Relaxed structures: P-3m1 Sc2C(0001) on P21/m ZrTe3(001)

12 cells of Sc2C(0001) on 5 of ZrTe3(001), with [1-100] along [100]; the film is strained by +2.8% and −0.4% in the plane and +0.4% along its normal. The learned potential PET-MAD placed the film on the substrate, for up to three pairs of terminations. DFT then relaxed up to 6 Å on each side of the interface, with the rest of the substrate held and the rest of the film rigid, and the same atoms of each slab alone.

The interface (36 C, 72 Sc, 60 Te and 20 Zr atoms), relaxed in r2SCAN+rVV10:
188
Lattice="0 5.9159 0 -19.8583 0 0 0 0 46.08" pbc="T T F"
Te -18.862 0.997 6.769
Te -14.89 0.997 6.769
Te -10.919 0.997 6.769
Te -6.947 0.997 6.769
Te -2.975 0.997 6.769
Te -18.866 3.787 6.818
Te -14.895 3.787 6.818
Te -10.923 3.787 6.818
Te -6.951 3.787 6.818
Te -2.98 3.787 6.818
Zr -16.878 2.375 8.486
Zr -12.907 2.375 8.486
Zr -8.935 2.375 8.486
Zr -4.963 2.375 8.486
Zr -0.992 2.375 8.486
Te -16.879 5.337 9.631
Te -12.907 5.337 9.631
Te -8.936 5.337 9.631
Te -4.964 5.337 9.631
Te -0.993 5.337 9.631
Te -18.865 2.366 10.689
Te -14.894 2.366 10.689
Te -10.922 2.366 10.689
Te -6.95 2.366 10.689
Te -2.979 2.366 10.689
Zr -18.865 5.329 11.826
Zr -14.894 5.329 11.826
Zr -10.922 5.329 11.826
Zr -6.95 5.329 11.826
Zr -2.979 5.329 11.826
Te -16.88 3.914 13.492
Te -12.908 3.914 13.492
Te -8.936 3.914 13.492
Te -4.965 3.914 13.492
Te -0.993 3.914 13.492
Te -16.88 0.789 13.565
Te -12.908 0.789 13.565
Te -8.936 0.789 13.565
Te -4.965 0.789 13.565
Te -0.993 0.789 13.565
Te -18.865 2.373 16.866
Te -14.894 2.373 16.866
Te -10.922 2.373 16.866
Te -6.95 2.373 16.866
Te -2.979 2.373 16.866
Te -18.865 5.163 16.939
Te -14.894 5.163 16.939
Te -10.922 5.163 16.939
Te -6.95 5.163 16.939
Te -2.979 5.163 16.939
Zr -16.88 3.748 18.605
Zr -12.908 3.748 18.605
Zr -8.936 3.748 18.605
Zr -4.965 3.748 18.605
Zr -0.993 3.748 18.605
Te -0.991 0.782 19.734
Te -16.883 0.784 19.751
Te -12.903 0.79 19.779
Te -8.939 0.79 19.781
Te -4.963 0.786 19.76
Te -18.872 3.742 20.804
Te -14.904 3.737 20.799
Te -10.923 3.731 20.804
Te -6.942 3.736 20.799
Te -2.97 3.741 20.803
Zr -10.924 0.736 21.924
Zr -18.887 0.804 21.884
Zr -14.924 0.784 21.889
Zr -6.928 0.77 21.898
Zr -2.946 0.805 21.882
Te -0.997 2.243 23.638
Te -16.848 2.26 23.63
Te -5.004 2.263 23.633
Te -12.989 5.183 23.635
Te -8.882 5.161 23.635
Te -12.88 2.233 23.659
Te -8.954 2.218 23.666
Te -16.967 5.245 23.657
Te -4.862 5.24 23.651
Te -0.978 5.241 23.664
Sc -19.114 0.646 25.964
Sc -2.563 0.645 25.982
Sc -10.832 3.569 26.048
Sc -12.498 0.64 26.132
Sc -9.18 0.635 26.143
Sc -15.809 0.652 26.054
Sc -5.866 0.651 26.079
Sc -17.433 3.613 26.108
Sc -14.115 3.591 26.074
Sc -7.559 3.583 26.064
Sc -4.247 3.608 26.1
Sc -0.912 3.619 26.119
C -17.464 1.613 27.224
C -14.157 1.625 27.228
C -10.839 1.635 27.224
C -7.52 1.628 27.227
C -4.21 1.615 27.226
C -0.908 1.606 27.221
C -19.104 4.604 27.184
C -15.781 4.583 27.21
C -12.48 4.55 27.244
C -5.895 4.574 27.218
C -2.577 4.6 27.189
C -9.191 4.545 27.251
Sc -19.114 2.594 28.465
Sc -15.8 2.607 28.489
Sc -12.488 2.611 28.508
Sc -9.187 2.61 28.51
Sc -5.879 2.609 28.495
Sc -2.564 2.596 28.47
Sc -10.839 5.538 28.506
Sc -17.47 5.59 28.472
Sc -14.159 5.561 28.497
Sc -7.519 5.551 28.502
Sc -4.206 5.583 28.479
Sc -0.907 5.6 28.46
Sc -17.484 1.487 31.477
Sc -14.174 1.487 31.477
Sc -10.865 1.487 31.477
Sc -7.555 1.487 31.477
Sc -4.245 1.487 31.477
Sc -0.935 1.487 31.477
Sc -19.139 4.445 31.477
Sc -15.829 4.445 31.477
Sc -12.519 4.445 31.477
Sc -9.21 4.445 31.477
Sc -5.9 4.445 31.477
Sc -2.59 4.445 31.477
C -19.139 2.471 32.704
C -15.829 2.471 32.704
C -12.519 2.471 32.704
C -9.21 2.471 32.704
C -5.9 2.471 32.704
C -2.59 2.471 32.704
C -17.484 5.429 32.704
C -14.174 5.429 32.704
C -10.864 5.429 32.704
C -7.555 5.429 32.704
C -4.245 5.429 32.704
C -0.935 5.429 32.704
Sc -19.139 0.498 33.93
Sc -15.829 0.498 33.93
Sc -12.519 0.498 33.93
Sc -9.21 0.498 33.93
Sc -5.9 0.498 33.93
Sc -2.59 0.498 33.93
Sc -17.484 3.455 33.93
Sc -14.174 3.455 33.93
Sc -10.864 3.455 33.93
Sc -7.555 3.455 33.93
Sc -4.245 3.455 33.93
Sc -0.935 3.455 33.93
Sc -17.47 1.513 36.938
Sc -14.16 1.513 36.938
Sc -10.85 1.513 36.938
Sc -7.54 1.513 36.938
Sc -4.231 1.513 36.938
Sc -0.921 1.513 36.938
Sc -19.125 4.471 36.938
Sc -15.815 4.471 36.938
Sc -12.505 4.471 36.938
Sc -9.195 4.471 36.938
Sc -5.886 4.471 36.938
Sc -2.576 4.471 36.938
C -19.126 2.495 38.203
C -15.817 2.495 38.203
C -12.507 2.495 38.203
C -9.197 2.495 38.203
C -5.888 2.495 38.203
C -2.578 2.495 38.203
C -17.471 5.454 38.203
C -14.162 5.454 38.203
C -10.852 5.454 38.203
C -7.542 5.454 38.203
C -4.233 5.454 38.203
C -0.923 5.454 38.203
Sc -19.125 0.525 39.346
Sc -15.815 0.525 39.346
Sc -12.505 0.525 39.346
Sc -9.196 0.525 39.346
Sc -5.886 0.525 39.346
Sc -2.576 0.525 39.346
Sc -17.47 3.483 39.346
Sc -14.16 3.483 39.346
Sc -10.851 3.483 39.346
Sc -7.541 3.483 39.346
Sc -4.231 3.483 39.346
Sc -0.921 3.483 39.346

The strained slab of P-3m1 Sc2C(0001) alone (36 C and 72 Sc atoms), relaxed in r2SCAN+rVV10:
108
Lattice="0 5.9159 0 -19.8583 0 0 0 0 26.88" pbc="T T F"
Sc -18.869 0.518 6.817
Sc -15.559 0.518 6.817
Sc -12.249 0.518 6.818
Sc -8.94 0.518 6.817
Sc -5.63 0.518 6.817
Sc -2.32 0.518 6.818
Sc -17.214 3.477 6.817
Sc -13.905 3.477 6.817
Sc -10.595 3.476 6.817
Sc -7.285 3.477 6.817
Sc -3.975 3.477 6.817
Sc -0.665 3.477 6.817
C -17.214 1.512 7.886
C -13.904 1.512 7.887
C -10.594 1.512 7.887
C -7.285 1.512 7.886
C -3.975 1.512 7.886
C -0.665 1.512 7.887
C -18.869 4.47 7.886
C -15.559 4.47 7.887
C -12.249 4.47 7.886
C -8.939 4.47 7.886
C -5.63 4.47 7.887
C -2.32 4.469 7.886
Sc -18.865 2.488 9.221
Sc -15.555 2.488 9.221
Sc -12.245 2.488 9.221
Sc -8.936 2.488 9.221
Sc -5.626 2.488 9.221
Sc -2.316 2.488 9.221
Sc -17.21 5.446 9.221
Sc -13.9 5.446 9.221
Sc -10.591 5.446 9.221
Sc -7.281 5.446 9.221
Sc -3.971 5.446 9.221
Sc -0.661 5.446 9.221
Sc -17.162 1.421 12.184
Sc -13.852 1.421 12.184
Sc -10.542 1.421 12.184
Sc -7.233 1.421 12.184
Sc -3.923 1.421 12.184
Sc -0.613 1.421 12.184
Sc -18.817 4.379 12.184
Sc -15.507 4.379 12.184
Sc -12.197 4.379 12.184
Sc -8.888 4.379 12.184
Sc -5.578 4.379 12.184
Sc -2.268 4.379 12.184
C -18.817 2.405 13.412
C -15.507 2.405 13.412
C -12.197 2.405 13.412
C -8.887 2.405 13.412
C -5.578 2.405 13.412
C -2.268 2.405 13.412
C -17.162 5.363 13.412
C -13.852 5.363 13.412
C -10.542 5.363 13.412
C -7.233 5.363 13.412
C -3.923 5.363 13.412
C -0.613 5.363 13.412
Sc -18.817 0.431 14.637
Sc -15.507 0.431 14.637
Sc -12.197 0.431 14.637
Sc -8.887 0.431 14.637
Sc -5.578 0.431 14.637
Sc -2.268 0.431 14.637
Sc -17.162 3.389 14.637
Sc -13.852 3.389 14.637
Sc -10.542 3.389 14.637
Sc -7.233 3.389 14.637
Sc -3.923 3.389 14.637
Sc -0.613 3.389 14.637
Sc -17.148 1.447 17.645
Sc -13.838 1.447 17.645
Sc -10.528 1.447 17.645
Sc -7.218 1.447 17.645
Sc -3.909 1.447 17.645
Sc -0.599 1.447 17.645
Sc -18.802 4.405 17.645
Sc -15.493 4.405 17.645
Sc -12.183 4.405 17.645
Sc -8.873 4.405 17.645
Sc -5.564 4.405 17.645
Sc -2.254 4.405 17.645
C -18.804 2.429 18.91
C -15.495 2.429 18.91
C -12.185 2.429 18.91
C -8.875 2.429 18.91
C -5.565 2.429 18.91
C -2.256 2.429 18.91
C -17.149 5.388 18.91
C -13.84 5.388 18.91
C -10.53 5.388 18.91
C -7.22 5.388 18.91
C -3.911 5.388 18.91
C -0.601 5.388 18.91
Sc -18.803 0.459 20.053
Sc -15.493 0.459 20.053
Sc -12.183 0.459 20.053
Sc -8.874 0.459 20.053
Sc -5.564 0.459 20.053
Sc -2.254 0.459 20.053
Sc -17.148 3.417 20.053
Sc -13.838 3.417 20.053
Sc -10.528 3.417 20.053
Sc -7.219 3.417 20.053
Sc -3.909 3.417 20.053
Sc -0.599 3.417 20.053
